Relaxed structures: P-3m1 PtSe2(0001) on Fm-3m MgSe(100)

6 cells of PtSe2(0001) on 5 of MgSe(100), with [11-20] along [011]; the film is strained by +3.3% and −0.6% in the plane and −1.8% along its normal. The learned potential PET-MAD placed the film on the substrate, for up to three pairs of terminations. DFT then relaxed up to 6 Å on each side of the interface, with the rest of the substrate held and the rest of the film rigid, and the same atoms of each slab alone.

The interface (35 Mg, 18 Pt and 71 Se atoms), relaxed in r2SCAN+rVV10:
124
Lattice="3.8544 0 0 0 19.2722 0 0 0 46.08" pbc="T T F"
Se 1.933 1.92 6.754
Se 1.933 5.774 6.754
Se 1.933 9.629 6.754
Se 1.933 13.483 6.754
Se 1.933 17.338 6.754
Mg 0.005 3.851 6.967
Mg 0.005 7.705 6.967
Mg 0.005 11.559 6.967
Mg 0.005 15.414 6.967
Mg 0.005 19.268 6.967
Mg 1.928 1.928 9.491
Mg 1.928 5.783 9.491
Mg 1.928 9.637 9.491
Mg 1.928 13.492 9.491
Mg 1.928 17.346 9.491
Se 3.853 3.852 9.597
Se 3.853 7.706 9.597
Se 3.853 11.561 9.597
Se 3.853 15.415 9.597
Se 3.853 19.269 9.597
Mg 0 0 12.285
Se 1.927 1.927 12.285
Mg 0 3.854 12.285
Se 1.927 5.782 12.285
Mg 0 7.709 12.285
Se 1.927 9.636 12.285
Mg 0 11.563 12.285
Se 1.927 13.491 12.285
Mg 0 15.418 12.285
Se 1.927 17.345 12.285
Se 0 0 15.011
Mg 1.927 1.927 15.011
Se 0 3.854 15.011
Mg 1.927 5.782 15.011
Se 0 7.709 15.011
Mg 1.927 9.636 15.011
Se 0 11.563 15.011
Mg 1.927 13.491 15.011
Se 0 15.418 15.011
Mg 1.927 17.345 15.011
Mg 0 0 17.736
Se 1.927 1.927 17.736
Mg 0 3.854 17.736
Se 1.927 5.782 17.736
Mg 0 7.709 17.736
Se 1.927 9.636 17.736
Mg 0 11.563 17.736
Se 1.927 13.491 17.736
Mg 0 15.418 17.736
Se 1.927 17.345 17.736
Se 0.003 0.001 20.436
Se 0.004 7.706 20.423
Se 0 11.559 20.449
Se 0.003 15.422 20.436
Mg 1.929 1.95 20.495
Se 0.002 3.868 20.464
Mg 1.931 5.777 20.498
Mg 1.929 9.645 20.488
Mg 1.928 13.473 20.492
Mg 1.931 17.348 20.512
Mg 0.004 0.003 23.047
Mg 0.002 7.715 23.029
Mg 0.003 15.422 23.044
Mg 0.004 11.546 23.124
Se 1.925 1.941 23.215
Mg 0.006 3.881 23.15
Se 1.93 9.627 23.22
Se 1.924 13.48 23.216
Se 1.936 5.806 23.262
Se 1.939 17.348 23.284
Se 2.044 7.779 26.207
Se 0.105 4.447 26.262
Se 0.106 11.059 26.292
Se 2.042 1.226 26.505
Se 2.042 14.274 26.507
Se 0.108 17.373 26.6
Pt 0.112 6.697 27.471
Pt 2.038 9.932 27.521
Pt 2.036 3.473 27.614
Pt 0.112 13.15 27.712
Pt 0.112 0.274 27.847
Pt 2.038 16.349 27.887
Se 0.109 8.844 28.747
Se 2.04 5.687 28.771
Se 2.039 12.036 28.913
Se 0.107 2.51 28.958
Se 0.11 15.248 29.1
Se 2.041 18.526 29.146
Se 2.037 1.435 31.6
Se 0.11 4.647 31.6
Se 2.037 7.859 31.6
Se 0.11 11.071 31.6
Se 2.037 14.283 31.6
Se 0.11 17.495 31.6
Pt 0.109 0.384 32.877
Pt 2.036 3.596 32.877
Pt 0.109 6.808 32.877
Pt 2.036 10.02 32.877
Pt 0.109 13.232 32.877
Pt 2.036 16.444 32.877
Se 0.11 2.544 34.152
Se 2.038 5.756 34.152
Se 0.11 8.968 34.152
Se 2.038 12.18 34.152
Se 0.11 15.392 34.152
Se 2.038 18.604 34.152
Se 2.035 1.53 36.822
Se 0.108 4.742 36.822
Se 2.035 7.954 36.822
Se 0.108 11.166 36.822
Se 2.035 14.378 36.822
Se 0.108 17.59 36.822
Pt 0.108 0.483 38.083
Pt 2.036 3.695 38.083
Pt 0.108 6.907 38.083
Pt 2.036 10.119 38.083
Pt 0.108 13.331 38.083
Pt 2.036 16.543 38.083
Se 0.109 2.645 39.362
Se 2.036 5.857 39.362
Se 0.109 9.069 39.362
Se 2.036 12.282 39.362
Se 0.109 15.494 39.362
Se 2.036 18.706 39.362

The strained slab of P-3m1 PtSe2(0001) alone (18 Pt and 36 Se atoms), relaxed in r2SCAN+rVV10:
54
Lattice="3.8544 0 0 0 19.2722 0 0 0 26.88" pbc="T T F"
Se 2.046 1.338 6.957
Se 0.12 4.551 6.957
Se 2.045 7.762 6.957
Se 0.118 10.974 6.956
Se 2.046 14.187 6.956
Se 0.119 17.399 6.956
Pt 0.12 0.29 8.236
Pt 2.047 3.502 8.236
Pt 0.12 6.715 8.237
Pt 2.046 9.926 8.236
Pt 0.119 13.138 8.236
Pt 2.047 16.35 8.236
Se 0.118 2.455 9.496
Se 2.045 5.667 9.496
Se 0.117 8.88 9.496
Se 2.044 12.091 9.496
Se 0.118 15.303 9.496
Se 2.046 18.515 9.495
Se 2.043 1.454 12.162
Se 0.116 4.666 12.162
Se 2.043 7.878 12.162
Se 0.116 11.09 12.162
Se 2.043 14.302 12.162
Se 0.116 17.514 12.162
Pt 0.116 0.403 13.439
Pt 2.043 3.615 13.439
Pt 0.116 6.827 13.439
Pt 2.043 10.039 13.439
Pt 0.116 13.251 13.439
Pt 2.043 16.463 13.439
Se 0.117 2.562 14.714
Se 2.044 5.774 14.714
Se 0.117 8.986 14.714
Se 2.044 12.198 14.714
Se 0.117 15.41 14.714
Se 2.044 18.622 14.714
Se 2.041 1.548 17.384
Se 0.114 4.76 17.384
Se 2.041 7.972 17.384
Se 0.114 11.184 17.384
Se 2.041 14.396 17.384
Se 0.114 17.608 17.384
Pt 0.115 0.501 18.645
Pt 2.042 3.713 18.645
Pt 0.115 6.925 18.645
Pt 2.042 10.137 18.645
Pt 0.115 13.349 18.645
Pt 2.042 16.561 18.645
Se 0.115 2.664 19.924
Se 2.042 5.876 19.924
Se 0.115 9.088 19.924
Se 2.042 12.3 19.924
Se 0.115 15.512 19.924
Se 2.042 18.724 19.924
